Relaxed surfaces of Re4W2B3 (Ima2)

Miller indices refer to the conventional cell with roughly a = 14.3 Å, b = 5.5 Å, c = 5.5 Å. A slab's termination, or an adsorbate's site, needn't be the most stable one. Unless it was free, the lattice is the bulk crystal's, which may come from another functional.

A (100) slab (24 B, 32 Re and 16 W atoms), relaxed in r2SCAN+rVV10 with the first 28 atoms held:
72
Lattice="7.7888 0 0 0.008 7.7888 0 0 0 28.585" pbc="T T F"
B 0.006 0.006 11.96
B 3.901 0.006 11.96
B 0.01 3.901 11.96
B 3.905 3.901 11.96
Re 5.845 0.63 13.118
Re 0.632 1.95 13.118
W 3.244 1.951 13.118
W 5.849 3.242 13.118
Re 1.954 4.524 13.118
Re 4.53 5.844 13.118
W 7.143 5.845 13.118
W 1.958 7.137 13.118
B 7.78 0.017 14.292
B 0.021 3.885 14.292
B 3.889 3.911 14.292
B 3.919 7.78 14.292
Re 1.949 0.649 15.421
Re 4.546 1.948 15.421
Re 7.136 1.956 15.421
Re 1.959 3.24 15.421
Re 5.847 4.544 15.421
Re 0.655 5.843 15.421
Re 3.246 5.85 15.421
Re 5.857 7.134 15.421
B 7.78 0.017 16.549
B 0.021 3.885 16.549
B 3.889 3.911 16.549
B 3.919 7.78 16.549
B 3.886 0.002 7.779
B 3.893 3.886 7.827
B 7.775 3.889 7.83
B 0.009 7.767 7.781
Re 5.844 0.572 8.526
Re 0.573 1.978 8.54
Re 4.476 5.803 8.547
Re 1.959 7.187 8.528
Re 3.304 1.986 8.556
Re 5.84 3.313 8.586
Re 1.946 4.459 8.555
Re 7.198 5.799 8.569
B 3.883 0.013 9.701
B 0.034 7.787 9.703
Re 1.95 0.617 10.798
Re 4.521 1.971 10.776
W 7.139 1.981 10.772
W 1.951 3.258 10.751
Re 5.843 4.512 10.757
Re 0.63 5.816 10.781
W 3.25 5.81 10.771
W 5.851 7.143 10.795
Re 5.837 0.625 17.737
W 3.237 1.933 17.739
W 7.137 5.851 17.74
W 1.954 7.123 17.725
Re 0.623 1.933 17.753
W 5.845 3.248 17.765
Re 1.954 4.503 17.781
Re 4.521 5.846 17.752
B 0.022 3.884 18.886
B 3.892 3.915 18.892
B 0.02 0.029 19.015
B 3.936 7.78 19.014
Re 1.986 0.587 19.927
Re 4.479 1.974 19.972
W 7.174 1.974 20.035
Re 0.586 5.827 19.979
W 3.284 5.835 20.036
W 5.886 7.177 19.978
W 1.955 3.286 20.113
Re 5.85 4.479 20.059
B 3.943 3.881 20.836
B 7.775 3.943 20.836

A (100) slab (12 B, 16 Re and 8 W atoms), relaxed in r2SCAN+rVV10 with the first 12 atoms held:
36
Lattice="5.5046 0 0 0 5.5103 0 0 0 27.4103" pbc="T T F"
Re 1.845 0.921 11.99
Re 4.587 1.838 11.99
Re 0.908 3.676 11.99
Re 3.67 4.593 11.99
B 0.018 0.005 13.118
B 2.734 2.761 13.118
W 3.665 0.919 14.292
Re 0.933 1.825 14.293
W 4.592 3.674 14.292
Re 1.82 4.58 14.293
B 0 0.009 15.451
B 2.752 2.764 15.451
W 1.853 0.943 7.387
W 0.899 3.699 7.387
Re 4.497 1.795 7.472
Re 3.76 4.55 7.472
B 0.034 0.022 8.341
B 2.718 2.777 8.341
Re 0.939 1.789 9.64
Re 1.813 4.544 9.64
W 3.664 0.891 9.678
W 4.593 3.646 9.678
B 2.732 2.75 10.863
B 0.02 5.505 10.863
W 1.838 0.916 16.636
Re 4.571 1.82 16.632
W 0.914 3.671 16.636
Re 3.686 4.575 16.632
B 5.476 0.006 17.753
B 2.781 2.761 17.753
Re 3.698 0.945 18.909
Re 0.967 1.783 18.905
Re 4.559 3.7 18.909
Re 1.785 4.538 18.905
B 2.76 2.744 19.698
B 5.497 5.499 19.698

A (312) slab (30 B, 40 Re and 20 W atoms), relaxed in r2SCAN+rVV10 with the first 30 atoms held:
90
Lattice="7.9427 0 0 -1.9035 12.1632 0 0 0 24.5445" pbc="T T F"
W 2.162 10.309 10.45
W 6.087 2.201 10.454
Re 0.151 6.259 10.455
B 2.095 1.552 10.616
B 4.123 5.624 10.638
B 6.153 9.699 10.654
B 4.121 1.884 11.724
B 6.164 5.928 11.726
B 0.177 10.007 11.717
Re 0.152 1.265 11.899
Re 2.16 5.338 11.893
Re 4.181 9.394 11.897
Re 2.805 0.011 12.243
Re 4.825 4.067 12.247
W 5.452 0.015 12.261
Re -0.48 4.064 12.258
Re -1.118 8.127 12.261
W 1.527 8.123 12.257
W 2.158 2.829 12.623
W 4.179 6.885 12.627
Re 6.186 10.942 12.628
B 6.149 2.219 12.828
B 0.188 6.236 12.789
B 2.215 10.307 12.811
B 0.173 2.527 13.89
B 2.213 6.568 13.898
B 4.256 10.612 13.9
Re 4.177 1.914 14.071
Re 6.187 5.949 14.073
Re 0.253 10.022 14.066
B 4.048 0.684 7.522
B 6.086 4.733 7.511
B 0.15 8.768 7.504
B 5.796 1.036 7.634
B -0.113 5.111 7.573
B 1.876 9.112 7.623
Re 7.874 0.141 7.803
Re 1.922 4.17 7.769
Re 3.92 8.24 7.801
Re 4.628 2.926 7.882
Re 6.638 6.963 7.887
W 3.465 10.942 7.949
Re 0.713 10.999 7.899
W 7.408 2.849 7.956
Re 1.425 6.889 7.992
W 4.091 5.662 8.242
W 6.13 9.717 8.244
Re 2.114 1.61 8.283
B 0.154 1.282 9.611
B 2.095 5.333 9.591
B 4.165 9.397 9.603
Re 4.127 0.649 9.766
Re 6.138 4.703 9.771
Re 0.202 8.739 9.769
Re -0.449 11.529 10.04
Re 0.798 3.424 10.125
W 3.465 3.429 10.05
Re 2.816 7.456 10.112
W 5.496 7.485 10.058
Re 4.853 11.522 10.118
W 1.526 0.643 14.428
Re 0.862 4.725 14.45
W 3.537 4.694 14.446
Re 5.554 8.786 14.406
Re 6.79 0.675 14.467
Re 2.88 8.774 14.459
Re 6.126 3.472 14.754
W 0.201 7.524 14.762
W 2.233 11.577 14.766
B 2.194 2.817 14.941
B 4.22 6.884 14.94
B 6.23 10.929 14.925
Re 4.295 10.628 16.249
Re 0.223 2.541 16.251
Re 2.235 6.57 16.284
Re 2.901 1.29 16.546
Re -0.99 9.411 16.543
Re 5.639 1.23 16.598
W -0.289 5.28 16.641
Re 4.939 5.36 16.561
Re 4.422 8.075 16.716
W 1.764 9.32 16.653
B 4.48 3.123 16.803
W 2.371 4.029 16.804
B 0.591 11.245 16.848
W -1.537 12.159 16.798
B 6.476 7.216 16.923
B 6.218 3.437 16.992
B 0.279 7.522 17.044
B 2.334 11.59 17.031

A (211) slab (24 B, 32 Re and 16 W atoms), relaxed in r2SCAN+rVV10 with the first 24 atoms held:
72
Lattice="7.7888 0 0 -0.004 7.9427 0 0 0 27.2072" pbc="T T F"
Re 5.847 0.789 11.91
B 0.021 2.095 11.89
B 3.889 2.082 11.912
W 5.849 3.434 11.905
Re 4.526 6.087 11.914
W 7.139 6.086 11.916
Re 3.246 0.148 13.049
Re 0.655 0.152 13.042
Re 1.954 2.806 13.023
B 0.01 4.121 13.047
B 3.905 4.121 13.047
W 1.954 5.453 13.041
Re 4.53 2.159 14.173
W 7.143 2.158 14.174
Re 5.849 4.824 14.158
B 7.784 6.149 14.2
B 3.915 6.162 14.178
Re 5.853 7.461 14.168
B 3.919 0.186 15.284
B 7.788 0.173 15.307
W 1.958 1.525 15.3
Re 0.636 4.177 15.309
W 3.248 4.177 15.31
Re 1.953 6.822 15.304
Re 5.823 0.69 7.521
B 3.954 2.075 7.498
B 7.711 2.052 7.514
W 7.131 5.876 7.533
Re 5.836 3.404 7.561
B 0.272 3.78 7.566
B 3.616 3.796 7.6
Re 4.517 5.819 7.648
Re 1.935 2.598 8.407
W 1.931 5.31 8.389
Re 0.585 0.079 8.505
W 3.244 0.091 8.465
W 5.845 7.364 9.627
Re 4.545 2.088 9.704
Re 7.132 2.125 9.706
Re 5.863 4.693 9.682
B 0.013 5.982 9.653
B 3.875 6.07 9.697
B 0.029 0.092 10.721
B 3.864 0.052 10.738
Re 1.944 1.464 10.743
W 3.231 4.066 10.749
Re 1.938 6.728 10.712
Re 0.649 4.07 10.785
Re 5.854 0.857 16.438
Re 4.566 6.187 16.432
Re 7.126 6.188 16.446
B 0.001 2.239 16.505
B 3.911 2.241 16.516
W 5.849 3.553 16.5
Re 0.654 0.202 17.51
W 3.233 0.186 17.518
B 3.909 4.248 17.55
B 0.007 4.255 17.535
Re 1.959 5.561 17.517
Re 1.95 2.903 17.591
Re 4.507 2.203 18.738
W 7.168 2.229 18.769
Re 5.867 4.96 18.824
W 5.852 7.671 18.813
Re 0.659 4.427 19.586
Re 3.258 4.395 19.583
B 4.158 6.421 19.623
B 0.102 0.219 19.711
B 3.822 0.217 19.73
W 1.967 1.667 19.735
B 7.526 6.423 19.659
Re 1.949 6.84 19.677

A (110) slab (36 B, 48 Re and 24 W atoms), relaxed in r2SCAN+rVV10:
108
Lattice="5.5103 0 0 0 14.8991 0 0 0 30.0855" pbc="T T F"
B 0.041 6.07 7.598
Re 0.948 2.55 8.048
Re 1.794 4.891 7.983
B 0.492 10.393 8.038
Re 4.827 12.396 8.004
B 3.091 2.909 8.111
Re 3.796 10.153 8.079
B 2.663 1.23 8.321
B 5.461 8.78 8.336
Re 4.451 4.567 8.576
W 3.754 7.21 8.652
Re 1.75 12.048 8.693
W 0.901 14.683 8.677
W 3.552 14.26 9.357
Re 4.481 1.818 9.481
W 0.897 6.899 9.464
Re 1.807 9.315 9.49
B 2.743 5.42 9.913
B 5.509 12.905 9.993
W 0.863 3.969 10.326
W 3.694 11.422 10.35
Re 1.763 1.541 10.462
Re 4.578 8.982 10.451
B 5.457 0.029 10.73
B 2.772 7.553 10.758
W 3.631 3.659 11.208
Re 4.591 6.135 11.167
W 0.935 11.104 11.229
Re 1.854 13.602 11.211
B 5.467 2.261 11.672
B 2.754 9.675 11.67
Re 3.677 0.85 12.034
Re 1.823 5.835 12.003
Re 4.583 13.289 12.032
Re 0.943 8.311 12.06
B 5.5 4.399 12.475
B 2.763 11.859 12.493
Re 0.909 0.477 12.905
Re 1.783 2.988 12.928
Re 3.691 7.919 12.918
Re 4.558 10.43 12.931
B 0.006 6.553 13.31
B 2.751 14.016 13.333
W 3.654 5.136 13.741
Re 4.544 2.642 13.752
Re 1.815 10.102 13.766
W 0.897 12.582 13.763
B 2.732 1.205 14.155
B 5.505 8.679 14.187
W 0.898 4.808 14.617
Re 1.831 7.287 14.617
W 3.655 12.244 14.635
Re 4.577 14.726 14.62
B 2.741 3.401 15.045
B 5.496 10.813 15.04
W 0.899 1.969 15.451
Re 4.587 6.927 15.469
W 3.653 9.406 15.468
Re 1.822 14.387 15.466
B 2.75 5.534 15.898
B 5.488 13.008 15.931
W 3.652 1.632 16.322
Re 4.57 4.112 16.32
W 0.899 9.078 16.345
Re 1.788 11.572 16.333
B 5.506 0.198 16.753
B 2.761 7.66 16.775
Re 1.803 3.784 17.154
Re 0.936 6.295 17.168
Re 4.538 11.225 17.158
Re 3.665 13.737 17.181
B 0.008 2.355 17.592
B 2.745 9.815 17.61
Re 3.698 5.902 18.025
Re 1.828 0.925 18.053
Re 4.578 8.379 18.082
Re 0.922 13.364 18.051
B 5.51 4.539 18.415
B 2.712 11.953 18.413
Re 4.609 0.612 18.875
W 3.69 3.11 18.856
Re 1.836 8.079 18.919
W 0.876 10.555 18.878
B 0.017 6.661 19.327
B 2.702 14.185 19.356
Re 1.823 5.231 19.635
Re 4.518 12.673 19.623
W 0.939 2.792 19.735
W 3.618 10.244 19.759
B 2.754 1.308 20.092
B 5.498 8.794 20.172
Re 4.562 4.898 20.596
W 3.652 7.315 20.621
Re 1.726 12.396 20.605
W 0.797 14.853 20.728
Re 4.505 2.166 21.393
W 0.999 7.004 21.434
W 3.656 14.429 21.409
Re 1.695 9.647 21.509
B 2.705 5.434 21.749
B 5.418 12.984 21.765
B 3.247 3.821 22.048
Re 1.041 4.061 22.006
B 0.335 11.305 21.974
Re 3.703 11.664 22.037
Re 2.071 1.818 22.082
Re 4.55 9.323 22.102
B 2.796 8.144 22.487
